Relaxed crystal structures

YCu3(OH)6Cl3 (P-3m1), relaxed in r2SCAN:
{"group": "P-3m1", "cell": {"a": 6.765, "c": 5.587}, "sites": [["Y", "1a", 0, 0, 0], ["Cu", "3e", 0.5, 0, 0], ["O", "6i", 0.1915, 0.8085, 0.1321], ["H", "6i", 0.2071, 0.7929, 0.3037], ["Cl", "1b", 0, 0, 0.5], ["Cl", "2d", "1/3", "2/3", 0.6286]]}

Cu(OH)Cl (P21/c), relaxed in r2SCAN:
{"group": "P2_1/c", "cell": {"a": 6.273, "b": 6.662, "c": 5.556, "beta": 117.79}, "sites": [["Cu", "4e", 0.0298, 0.1172, 0.2806], ["Cl", "4e", 0.3115, 0.0883, 0.1342], ["O", "4e", 0.8822, 0.1462, 0.5338], ["H", "4e", 0.7072, 0.1612, 0.4383]]}

VO(OH)2 (C2/c), relaxed in r2SCAN:
{"group": "I2/a", "cell": {"a": 5.982, "b": 3.878, "c": 8.77, "beta": 89.01}, "sites": [["V", "4e", 0.25, 0.4142, 0], ["O", "4e", 0.25, -0.0033, 0], ["O", "8f", -0.0029, 0.4975, 0.1475], ["H", "8f", 0.0139, 0.6857, 0.2234]]}

TcO3·H2O (Cm), relaxed in r2SCAN:
{"group": "Cm", "cell": {"a": 11.207, "b": 3.692, "c": 3.735, "beta": 105.12}, "sites": [["Tc", "2a", 0, 0, 0], ["O", "2a", 0.0101, 0, 0.5078], ["O", "2a", 0.2091, 0, 0.1669], ["O", "2a", 0.5311, 0, 0.0243], ["O", "2a", 0.8408, 0, 0.8771], ["H", "4b", 0.2461, 0.2069, 0.0738]]}

Cu(OH)F (P21/c), relaxed in r2SCAN:
{"group": "P2_1/c", "cell": {"a": 5.064, "b": 6.356, "c": 5.313, "beta": 113.76}, "sites": [["Cu", "4e", 0.011, 0.1211, 0.7427], ["O", "4e", 0.8281, 0.1384, 0.3389], ["F", "4e", 0.2717, 0.1125, 0.126], ["H", "4e", 0.6143, 0.137, 0.251]]}

Ag(OH)F (Cc), relaxed in r2SCAN:
{"group": "Cc", "cell": {"a": 5.998, "b": 5.589, "c": 5.666, "beta": 103.84}, "sites": [["Ag", "4a", 0, 0.2463, 0], ["F", "4a", -0.0133, 0.5909, 0.1548], ["O", "4a", 0.0292, 0.9199, -0.1665], ["H", "4a", 0.002, 0.7952, -0.0542]]}
